Relaxed structures from a DFT study of W (Im-3m); under a constant hydrostatic tension of 2 GPa, in tension along [111]

They can include metastable forms, forms that only their symmetry keeps from distorting, and reference structures, such as a clean host or a free molecule. Many lattices were held, and may come from another functional.

The crystal (W), relaxed in r2SCAN with its tensile strain held at 1% and its other strains free, under a hydrostatic tension of 2 GPa:
{"group": "R-3m", "cell": {"a": 4.475, "c": 2.776}, "sites": [["W", "3a", 0, 0, 0]]}

The crystal (W), relaxed in r2SCAN with its tensile strain held at 2.5% and its other strains free, under a hydrostatic tension of 2 GPa:
{"group": "R-3m", "cell": {"a": 4.456, "c": 2.817}, "sites": [["W", "3a", 0, 0, 0]]}

The crystal (W), relaxed in r2SCAN with its tensile strain held at 5% and its other strains free, under a hydrostatic tension of 2 GPa:
{"group": "R-3m", "cell": {"a": 4.424, "c": 2.886}, "sites": [["W", "3a", 0, 0, 0]]}

The crystal (W), relaxed in r2SCAN with its tensile strain held at 7.5% and its other strains free, under a hydrostatic tension of 2 GPa:
{"group": "R-3m", "cell": {"a": 4.394, "c": 2.954}, "sites": [["W", "3a", 0, 0, 0]]}

The crystal (W), relaxed in r2SCAN with its tensile strain held at 10% and its other strains free, under a hydrostatic tension of 2 GPa:
{"group": "R-3m", "cell": {"a": 4.364, "c": 3.023}, "sites": [["W", "3a", 0, 0, 0]]}

The crystal (W), relaxed in r2SCAN with its tensile strain held at 12.5% and its other strains free, under a hydrostatic tension of 2 GPa:
{"group": "R-3m", "cell": {"a": 4.338, "c": 3.092}, "sites": [["W", "3a", 0, 0, 0]]}

The crystal (W), relaxed in r2SCAN with its tensile strain held at 15% and its other strains free, under a hydrostatic tension of 2 GPa:
{"group": "R-3m", "cell": {"a": 4.315, "c": 3.161}, "sites": [["W", "3a", 0, 0, 0]]}

The crystal (W), relaxed in r2SCAN with its tensile strain held at 17.5% and its other strains free, under a hydrostatic tension of 2 GPa:
{"group": "R-3m", "cell": {"a": 4.292, "c": 3.229}, "sites": [["W", "3a", 0, 0, 0]]}

The crystal (W), relaxed in r2SCAN with its tensile strain held at 20% and its other strains free, under a hydrostatic tension of 2 GPa:
{"group": "R-3m", "cell": {"a": 4.271, "c": 3.298}, "sites": [["W", "3a", 0, 0, 0]]}

The crystal (W), relaxed in r2SCAN with its tensile strain held at 22.5% and its other strains free, under a hydrostatic tension of 2 GPa:
{"group": "R-3m", "cell": {"a": 4.251, "c": 3.367}, "sites": [["W", "3a", 0, 0, 0]]}

The crystal (W), relaxed in r2SCAN with its tensile strain held at 27.5% and its other strains free, under a hydrostatic tension of 2 GPa:
{"group": "R-3m", "cell": {"a": 4.203, "c": 3.504}, "sites": [["W", "3a", 0, 0, 0]]}

The crystal (W), relaxed in r2SCAN with its tensile strain held at 30% and its other strains free, under a hydrostatic tension of 2 GPa:
{"group": "R-3m", "cell": {"a": 4.176, "c": 3.573}, "sites": [["W", "3a", 0, 0, 0]]}

The crystal (W), relaxed in r2SCAN with its tensile strain held at 25% and its other strains free, under a hydrostatic tension of 2 GPa:
{"group": "R-3m", "cell": {"a": 4.228, "c": 3.435}, "sites": [["W", "3a", 0, 0, 0]]}

The crystal (W), relaxed in PBEsol with its tensile strain held at 1% and its other strains free, under a hydrostatic tension of 2 GPa:
{"group": "R-3m", "cell": {"a": 4.456, "c": 2.764}, "sites": [["W", "3a", 0, 0, 0]]}

The crystal (W), relaxed in PBEsol with its tensile strain held at 2.5% and its other strains free, under a hydrostatic tension of 2 GPa:
{"group": "R-3m", "cell": {"a": 4.436, "c": 2.805}, "sites": [["W", "3a", 0, 0, 0]]}

The crystal (W), relaxed in PBEsol with its tensile strain held at 5% and its other strains free, under a hydrostatic tension of 2 GPa:
{"group": "R-3m", "cell": {"a": 4.405, "c": 2.874}, "sites": [["W", "3a", 0, 0, 0]]}

The crystal (W), relaxed in PBEsol with its tensile strain held at 7.5% and its other strains free, under a hydrostatic tension of 2 GPa:
{"group": "R-3m", "cell": {"a": 4.376, "c": 2.942}, "sites": [["W", "3a", 0, 0, 0]]}

The crystal (W), relaxed in PBEsol with its tensile strain held at 10% and its other strains free, under a hydrostatic tension of 2 GPa:
{"group": "R-3m", "cell": {"a": 4.346, "c": 3.01}, "sites": [["W", "3a", 0, 0, 0]]}

The crystal (W), relaxed in PBEsol with its tensile strain held at 12.5% and its other strains free, under a hydrostatic tension of 2 GPa:
{"group": "R-3m", "cell": {"a": 4.319, "c": 3.079}, "sites": [["W", "3a", 0, 0, 0]]}

The crystal (W), relaxed in PBEsol with its tensile strain held at 15% and its other strains free, under a hydrostatic tension of 2 GPa:
{"group": "R-3m", "cell": {"a": 4.294, "c": 3.147}, "sites": [["W", "3a", 0, 0, 0]]}

The crystal (W), relaxed in PBEsol with its tensile strain held at 17.5% and its other strains free, under a hydrostatic tension of 2 GPa:
{"group": "R-3m", "cell": {"a": 4.273, "c": 3.216}, "sites": [["W", "3a", 0, 0, 0]]}

The crystal (W), relaxed in PBEsol with its tensile strain held at 20% and its other strains free, under a hydrostatic tension of 2 GPa:
{"group": "R-3m", "cell": {"a": 4.251, "c": 3.284}, "sites": [["W", "3a", 0, 0, 0]]}

The crystal (W), relaxed in PBEsol with its tensile strain held at 22.5% and its other strains free, under a hydrostatic tension of 2 GPa:
{"group": "R-3m", "cell": {"a": 4.229, "c": 3.352}, "sites": [["W", "3a", 0, 0, 0]]}

The crystal (W), relaxed in PBEsol with its tensile strain held at 27.5% and its other strains free, under a hydrostatic tension of 2 GPa:
{"group": "R-3m", "cell": {"a": 4.178, "c": 3.489}, "sites": [["W", "3a", 0, 0, 0]]}

The crystal (W), relaxed in PBEsol with its tensile strain held at 25% and its other strains free, under a hydrostatic tension of 2 GPa:
{"group": "R-3m", "cell": {"a": 4.205, "c": 3.421}, "sites": [["W", "3a", 0, 0, 0]]}

The crystal (W), relaxed in RPBE with its tensile strain held at 1% and its other strains free, under a hydrostatic tension of 2 GPa:
{"group": "R-3m", "cell": {"a": 4.517, "c": 2.802}, "sites": [["W", "3a", 0, 0, 0]]}

The crystal (W), relaxed in RPBE with its tensile strain held at 2.5% and its other strains free, under a hydrostatic tension of 2 GPa:
{"group": "R-3m", "cell": {"a": 4.497, "c": 2.843}, "sites": [["W", "3a", 0, 0, 0]]}

The crystal (W), relaxed in RPBE with its tensile strain held at 5% and its other strains free, under a hydrostatic tension of 2 GPa:
{"group": "R-3m", "cell": {"a": 4.465, "c": 2.913}, "sites": [["W", "3a", 0, 0, 0]]}

The crystal (W), relaxed in RPBE with its tensile strain held at 7.5% and its other strains free, under a hydrostatic tension of 2 GPa:
{"group": "R-3m", "cell": {"a": 4.436, "c": 2.982}, "sites": [["W", "3a", 0, 0, 0]]}

The crystal (W), relaxed in RPBE with its tensile strain held at 10% and its other strains free, under a hydrostatic tension of 2 GPa:
{"group": "R-3m", "cell": {"a": 4.407, "c": 3.051}, "sites": [["W", "3a", 0, 0, 0]]}

The crystal (W), relaxed in RPBE with its tensile strain held at 12.5% and its other strains free, under a hydrostatic tension of 2 GPa:
{"group": "R-3m", "cell": {"a": 4.38, "c": 3.121}, "sites": [["W", "3a", 0, 0, 0]]}

The crystal (W), relaxed in RPBE with its tensile strain held at 15% and its other strains free, under a hydrostatic tension of 2 GPa:
{"group": "R-3m", "cell": {"a": 4.356, "c": 3.19}, "sites": [["W", "3a", 0, 0, 0]]}

The crystal (W), relaxed in RPBE with its tensile strain held at 17.5% and its other strains free, under a hydrostatic tension of 2 GPa:
{"group": "R-3m", "cell": {"a": 4.335, "c": 3.259}, "sites": [["W", "3a", 0, 0, 0]]}

The crystal (W), relaxed in RPBE with its tensile strain held at 20% and its other strains free, under a hydrostatic tension of 2 GPa:
{"group": "R-3m", "cell": {"a": 4.314, "c": 3.329}, "sites": [["W", "3a", 0, 0, 0]]}

The crystal (W), relaxed in RPBE with its tensile strain held at 22.5% and its other strains free, under a hydrostatic tension of 2 GPa:
{"group": "R-3m", "cell": {"a": 4.292, "c": 3.398}, "sites": [["W", "3a", 0, 0, 0]]}

The crystal (W), relaxed in RPBE with its tensile strain held at 27.5% and its other strains free, under a hydrostatic tension of 2 GPa:
{"group": "R-3m", "cell": {"a": 4.242, "c": 3.537}, "sites": [["W", "3a", 0, 0, 0]]}

The crystal (W), relaxed in RPBE with its tensile strain held at 25% and its other strains free, under a hydrostatic tension of 2 GPa:
{"group": "R-3m", "cell": {"a": 4.269, "c": 3.467}, "sites": [["W", "3a", 0, 0, 0]]}
